Monoclinic Pt2BiSbAs2 from first principles

Pt2BiSbAs2 was derived from PtSbAs (P213; itself a constructed crystal) by replacing 50% of the Sb by Bi in an ordered pattern.

The geometry is from r2SCAN (VASP, 450 eV cutoff) under symmetry constraints. Single-point runs followed with the hybrid HSE06 (VASP) and TPSS (VASP). Values from the machine-learned potential SevenNet-l3i5 follow a separate relaxation.

Computing times, on virtual CPUs of a shared Intel Xeon server
Method | k-points | One run
r2SCAN (VASP) | 5×5×5 | 4.4 min on 2 CPUs
TPSS (VASP) | 5×5×5 | 4.9 min on 2 CPUs
MN15-L (VASP) | 5×5×5 | 12 min on 8 CPUs
sX-LDA (VASP) | 3×3×3 | 16 min on 16 CPUs
HSE06 (VASP) | 6×6×6 | 91 min on 16 CPUs
SevenNet-l3i5 | n/a | under 1 s on 1 CPU
One run is the wall time to compute the 12-atom cell from scratch, at fixed geometry with those k-points, plus any analysis of its bands, orbitals and charges, which differs between methods. HSE06 (VASP) takes its exact exchange from every second k-point along each axis.

Optical values are for the mean permittivity over polarisations, from direct transitions, broadened by 0.1 eV or more, and lack excitons, local fields and phonons. They have a k-mesh of their own (8×8×8), which can leave them a few per cent off. Free electrons have Gaussian fillings of 0.2 eV here, and an assumed damping of 0.1 eV. In tests on known metals, the reflectance of orange or red light was typically 5 points off, but up to 30 in coloured ones such as copper and gold. In tests on known crystals, the index and extinction at 193 nm were typically 0.1 off, and at times 0.6. HSE06 tends to make a metal's bands too wide and its moments too large, so a GGA is often nearer to measurement. The density of states is a broadened average over interpolated bands, and can be 20% or more from the value at the Fermi level itself.

The crystal is monoclinic, P21 (No. 4), with a = 6.327 Å, b = 6.327 Å, c = 6.327 Å, β = 91.2°. Its sites are As 2a (0.124, 0.377, 0.377), 2a (0.367, 0.121, 0.879); Bi 2a (0.626, 0.122, 0.375); Sb 2a (0.130, 0.878, 0.119); Pt 2a (0.257, 0.488, 0.018), 2a (0.229, 0.015, 0.509).

Property | Method and value
Formation energy (eV/atom) | r2SCAN gives −0.462, SevenNet-l3i5 gives −0.399
Volume per atom (Å³) | r2SCAN gives 21.10, SevenNet-l3i5 gives 21.65
Reflectance at 589 nm (%) | r2SCAN gives 56.0, TPSS gives 58.4
Refractive index at 589 nm | r2SCAN gives 4.99, TPSS gives 4.73
Extinction coefficient at 193 nm | r2SCAN gives 2.32, TPSS gives 2.33
Bulk modulus (GPa) | SevenNet-l3i5 gives 103
Density of states within 0.4 eV of E_F (states/eV per atom) | r2SCAN gives 0.16, HSE06 gives 0.10, TPSS gives 0.20

It has no band gap in r2SCAN. It has none in HSE06 either.

At 0 K, SevenNet-l3i5 finds no imaginary vibration at the zone centre. Its r2SCAN energy of mixing from PtSbAs and PtBiAs in the P213 structure is +8 meV/atom.